Relaxed structures: In0.4375Ga0.5625As/Al0.6875Ga0.3125As0.75Sb0.25 on In0.25Al0.75As(001)

Each layer is strained to the substrate's lattice, and an alloy is one quasirandom cell.

Bulk Al0.6875Ga0.3125As0.75Sb0.25, strained in its (001) plane (11 Al, 12 As, 5 Ga and 4 Sb atoms), relaxed in r2SCAN+rVV10:
32
Lattice="8.1614 0 0 0 8.1614 0 0 0 11.5861" pbc="T T T"
Al 3.977 0.003 0.639
Al 0.105 0.106 0.731
Ga 0.106 3.995 0.748
Al 3.962 4.078 0.651
As 2.066 0.014 2.206
Sb 6.1 0.014 2.192
As 2.065 4.066 2.199
Sb 6.102 4.063 2.187
Al 2.058 2.059 3.617
Al 2.044 6.101 3.601
Al 6.115 2.04 3.818
Al 6.129 6.118 3.795
As 0.06 2.059 5.1
As 4.03 2.059 5.093
As 0.061 6.1 5.101
As 4.032 6.098 5.097
Al 3.968 0.014 6.44
Al 0.117 0 6.46
Al 0.019 4.078 6.543
Ga 4.06 4.06 6.53
As 2.056 0.019 7.941
Sb 6.11 0.013 7.942
As 2.05 4.065 7.937
As 6.105 4.062 7.946
Al 2.129 6.117 9.276
Ga 2.045 2.051 9.363
Ga 6.022 6.029 9.413
Ga 6.115 2.124 9.482
As 0.049 2.062 10.832
As 4.029 2.055 10.833
Sb 0.037 6.107 10.834
As 4.015 6.106 10.831

A superlattice of the two layers (18 Al, 42 As, 20 Ga, 10 In and 6 Sb atoms), relaxed in r2SCAN:
96
Lattice="8.1614 0 0 0 8.1614 0 0 0 35.1049" pbc="T T T"
In 0.006 4.097 0.743
Ga 4.069 4.11 0.74
In 0.005 8.145 0.757
Ga 4.071 8.134 0.789
As 6.014 4.082 2.237
As 2.144 4.167 2.219
As 6.034 0.001 2.281
As 2.125 8.072 2.26
In 2.086 2.056 3.734
Ga 6.062 2.062 3.67
Ga 2.09 6.1 3.691
Ga 6.074 6.103 3.656
As 8.152 6.037 5.003
As 8.035 2.134 5.118
As 4.094 6.118 5.129
As 4.201 2.037 5.251
Ga 8.115 4.122 6.548
Ga 4.115 4.115 6.566
Ga 4.125 8.121 6.574
In 8.122 8.129 6.575
As 2.046 4.084 7.89
As 2.153 0.003 7.988
As 6.103 4.186 8.01
As 6.011 8.058 8.109
Ga 6.063 6.096 9.549
In 2.118 2.072 9.561
In 6.063 2.067 9.557
In 2.106 6.096 9.557
As 8.053 6.115 10.929
As 0.005 2.044 11.053
As 4.201 6.095 11.155
As 4.099 2.057 11.283
Ga 4.138 4.116 12.638
In 8.109 4.121 12.589
Ga 4.135 8.119 12.603
In 8.11 8.119 12.576
As 2.126 4.2 14.009
As 2.13 8.039 13.993
As 6.04 4.082 14.197
As 6.035 8.158 14.174
In 2.072 2.036 15.447
Ga 2.075 6.122 15.497
Ga 6.079 2.034 15.589
Ga 6.09 6.126 15.587
As 0.042 6.129 16.907
As 8.117 2.033 16.979
As 4.037 6.128 16.983
As 4.116 2.033 17.06
Ga 0.063 4.101 18.338
Al 3.992 4.098 18.377
Al 0.091 8.146 18.351
Al 3.986 8.143 18.405
As 2.022 4.085 19.827
Sb 6.128 4.107 19.889
Sb 6.135 8.133 19.896
As 2.023 8.156 19.879
Al 2.023 2.067 21.259
Al 2.033 6.092 21.28
Al 6.141 2.04 21.469
Al 6.134 6.119 21.533
As 4.025 2.06 22.722
As 0.061 2.061 22.783
As 0.074 6.097 22.807
As 4.016 6.096 22.785
Al 0.123 0.005 24.146
Al 3.964 0.026 24.107
Ga 4.055 4.045 24.2
Al 0.022 4.072 24.23
As 2.059 0.026 25.622
Sb 6.109 0.013 25.618
As 2.051 4.06 25.617
As 6.105 4.057 25.621
Ga 2.041 2.054 27.048
Al 2.124 6.116 26.953
Ga 6.027 6.024 27.093
Ga 6.121 2.124 27.163
As 0.053 2.069 28.528
As 4.028 2.06 28.497
Sb 0.042 6.102 28.534
As 4.013 6.102 28.497
Al 3.979 0.006 29.871
Al 3.955 4.076 29.905
Al 0.111 0.113 30.012
Ga 0.121 3.991 30.054
Sb 6.078 0.034 31.435
Sb 6.076 4.049 31.449
As 2.096 0.022 31.457
As 2.101 4.061 31.505
Al 2.109 2.029 32.917
Al 2.088 6.133 32.873
Al 6.093 6.128 33.012
Al 6.061 2.035 33.096
As 0.036 6.128 34.225
As 0.046 2.034 34.265
As 4.065 6.135 34.41
As 4.038 2.028 34.494
